Relaxed structures: Fm-3m NaCl(100) on P-4m2 AlInP2(112) [zincblende (110)]

6 cells of NaCl(100) on 2 of AlInP2(112), with [011] along [11-1]; the film is strained by +2.2% and −3.9% in the plane and +0.5% along its normal. The learned potential PET-MAD placed the film on the substrate, for up to three pairs of terminations. DFT then relaxed up to 6 Å on each side of the interface, with the rest of the substrate held and the rest of the film rigid, and the same atoms of each slab alone.

The interface (18 Al, 42 Cl, 18 In, 42 Na and 36 P atoms), relaxed in r2SCAN+rVV10:
156
Lattice="0 8.0216 0 -11.3126 0 0 0 0 50.4" pbc="T T F"
P -7.132 5.844 7.186
P -1.476 5.844 7.186
P -7.332 2.04 7.349
P -1.676 2.04 7.349
Al -6.079 3.911 7.912
Al -0.423 3.911 7.912
In -6.048 7.989 7.866
In -0.392 7.989 7.866
Al -8.498 1.945 9.41
Al -2.841 1.945 9.41
P -9.918 3.85 9.388
P -4.262 3.85 9.388
In -8.487 5.938 9.362
In -2.831 5.938 9.362
P -9.89 0.022 9.58
P -4.234 0.022 9.58
P -7.088 1.855 11.363
P -1.431 1.855 11.363
In -5.681 3.963 11.505
In -0.025 3.963 11.505
P -7.113 6.053 11.533
P -1.456 6.053 11.533
Al -5.671 7.956 11.496
Al -0.015 7.956 11.496
P -9.899 7.875 13.387
P -4.242 7.875 13.387
In -8.485 1.949 13.477
In -2.828 1.949 13.477
Al -8.485 5.96 13.477
Al -2.828 5.96 13.477
P -9.899 4.045 13.567
P -4.242 4.045 13.567
P -7.07 5.881 15.392
P -1.414 5.881 15.392
Al -5.656 3.966 15.482
Al 0 3.966 15.482
In -5.656 7.977 15.482
In 0 7.977 15.482
P -7.07 2.051 15.572
P -1.414 2.051 15.572
P -9.899 3.887 17.398
P -4.242 3.887 17.398
Al -8.485 1.972 17.488
Al -2.828 1.972 17.488
In -8.485 5.983 17.488
In -2.828 5.983 17.488
P -9.899 0.057 17.578
P -4.242 0.057 17.578
P -7.066 1.879 19.4
P -1.457 1.881 19.424
In -5.631 3.97 19.529
In -0.037 3.971 19.468
Al -5.633 7.993 19.5
Al -0.034 7.991 19.459
P -7.05 6.075 19.571
P -1.441 6.072 19.598
P -9.907 7.899 21.347
P -4.183 7.897 21.434
In -8.521 1.993 21.479
P -9.924 4.086 21.542
Al -8.505 5.981 21.461
In -2.796 2.007 21.598
Al -2.784 5.965 21.587
P -4.242 4.086 21.681
In -5.997 7.961 23.167
In -0.314 7.963 23.157
Al -5.952 4.037 23.348
Al -0.091 4.024 23.385
P -7.343 5.903 23.477
P -7.171 2.075 23.577
P -1.573 5.861 23.63
P -1.411 2.099 23.731
Cl -9.997 4.038 25.277
Cl -5.318 4.064 25.662
Na -3.501 1.978 26.032
Na -3.482 6.04 26.056
Na -7.578 6.133 26.221
Cl -5.481 7.984 26.235
Na -7.572 1.81 26.274
Cl -9.556 7.998 26.365
Na -0.141 1.979 26.466
Na -0.166 6.03 26.462
Cl -1.902 4.001 26.799
Cl -1.881 8.018 26.751
Cl -7.537 2.043 29.032
Cl -7.539 5.939 29.015
Na -5.602 7.998 29.113
Na -9.441 7.999 29.166
Cl -11.255 2.009 29.288
Cl -3.815 1.993 29.279
Na -5.591 3.998 29.266
Cl -11.26 5.98 29.289
Cl -3.808 5.995 29.286
Na -9.443 3.997 29.361
Na -1.916 3.992 29.373
Na -1.91 8.007 29.351
Na -11.307 1.988 32.052
Na -7.536 1.988 32.052
Na -3.765 1.988 32.052
Cl -9.421 3.993 32.052
Cl -5.65 3.993 32.052
Cl -1.879 3.993 32.052
Na -11.307 5.998 32.052
Na -7.536 5.998 32.052
Na -3.765 5.998 32.052
Cl -9.421 8.004 32.052
Cl -5.65 8.004 32.052
Cl -1.879 8.004 32.052
Cl -11.307 1.988 34.842
Cl -7.536 1.988 34.842
Cl -3.765 1.988 34.842
Na -9.421 3.993 34.842
Na -5.65 3.993 34.842
Na -1.879 3.993 34.842
Cl -11.307 5.998 34.842
Cl -7.536 5.998 34.842
Cl -3.765 5.998 34.842
Na -9.421 8.004 34.842
Na -5.65 8.004 34.842
Na -1.879 8.004 34.842
Na -11.307 1.988 37.632
Na -7.536 1.988 37.632
Na -3.765 1.988 37.632
Cl -9.421 3.993 37.632
Cl -5.65 3.993 37.632
Cl -1.879 3.993 37.632
Na -11.307 5.998 37.632
Na -7.536 5.998 37.632
Na -3.765 5.998 37.632
Cl -9.421 8.004 37.632
Cl -5.65 8.004 37.632
Cl -1.879 8.004 37.632
Cl -11.303 1.987 40.408
Cl -7.532 1.987 40.408
Cl -3.761 1.987 40.408
Na -9.41 3.997 40.438
Na -5.639 3.997 40.438
Na -1.868 3.997 40.438
Cl -11.303 5.997 40.408
Cl -7.532 5.997 40.408
Cl -3.761 5.997 40.408
Na -9.41 8.008 40.438
Na -5.639 8.008 40.438
Na -1.868 8.008 40.438
Na -11.303 1.985 43.154
Na -7.532 1.985 43.154
Na -3.761 1.985 43.154
Na -11.303 5.996 43.154
Na -7.532 5.996 43.154
Na -3.761 5.996 43.154
Cl -9.418 3.989 43.264
Cl -5.647 3.989 43.264
Cl -1.876 3.989 43.264
Cl -9.418 8 43.264
Cl -5.647 8 43.264
Cl -1.876 8 43.264

The strained slab of Fm-3m NaCl(100) alone (42 Cl and 42 Na atoms), relaxed in r2SCAN+rVV10:
84
Lattice="0 8.0216 0 -11.3126 0 0 0 0 30.24" pbc="T T F"
Cl -9.438 3.989 6.705
Cl -5.667 3.987 6.702
Cl -1.899 3.986 6.706
Cl -9.439 8 6.699
Cl -5.667 7.994 6.703
Cl -1.896 7.998 6.719
Na -7.553 1.984 6.811
Na -3.785 1.979 6.814
Na -0.01 1.985 6.817
Na -7.553 5.995 6.811
Na -3.784 5.99 6.819
Na -0.009 5.995 6.816
Na -9.438 3.991 9.518
Na -5.668 3.991 9.514
Na -1.897 3.985 9.515
Cl -7.552 5.996 9.548
Na -9.438 7.996 9.517
Na -5.662 7.996 9.521
Na -1.897 8.001 9.518
Cl -7.553 1.983 9.55
Cl -3.784 1.982 9.553
Cl -0.012 1.983 9.555
Cl -3.783 5.994 9.556
Cl -0.01 5.993 9.555
Na -7.551 1.985 12.33
Na -3.78 1.985 12.33
Na -0.009 1.985 12.33
Cl -9.436 3.991 12.33
Cl -5.665 3.991 12.33
Cl -1.895 3.991 12.33
Na -7.551 5.996 12.33
Na -3.78 5.996 12.33
Na -0.009 5.996 12.33
Cl -9.436 8.002 12.33
Cl -5.665 8.002 12.33
Cl -1.895 8.002 12.33
Cl -7.551 1.985 15.12
Cl -3.78 1.985 15.12
Cl -0.009 1.985 15.12
Na -9.436 3.991 15.12
Na -5.665 3.991 15.12
Na -1.895 3.991 15.12
Cl -7.551 5.996 15.12
Cl -3.78 5.996 15.12
Cl -0.009 5.996 15.12
Na -9.436 8.002 15.12
Na -5.665 8.002 15.12
Na -1.895 8.002 15.12
Na -7.551 1.985 17.91
Na -3.78 1.985 17.91
Na -0.009 1.985 17.91
Cl -9.436 3.991 17.91
Cl -5.665 3.991 17.91
Cl -1.895 3.991 17.91
Na -7.551 5.996 17.91
Na -3.78 5.996 17.91
Na -0.009 5.996 17.91
Cl -9.436 8.002 17.91
Cl -5.665 8.002 17.91
Cl -1.895 8.002 17.91
Cl -7.547 1.985 20.686
Cl -3.776 1.985 20.686
Cl -0.005 1.985 20.686
Na -9.425 3.995 20.716
Na -5.654 3.995 20.716
Na -1.883 3.995 20.716
Cl -7.547 5.995 20.686
Cl -3.776 5.995 20.686
Cl -0.005 5.995 20.686
Na -9.425 8.005 20.716
Na -5.654 8.005 20.716
Na -1.883 8.005 20.716
Na -7.547 1.983 23.431
Na -3.776 1.983 23.431
Na -0.005 1.983 23.431
Na -7.547 5.994 23.431
Na -3.776 5.994 23.431
Na -0.005 5.994 23.431
Cl -9.433 3.987 23.541
Cl -5.662 3.987 23.541
Cl -1.891 3.987 23.541
Cl -9.433 7.998 23.541
Cl -5.662 7.998 23.541
Cl -1.891 7.998 23.541
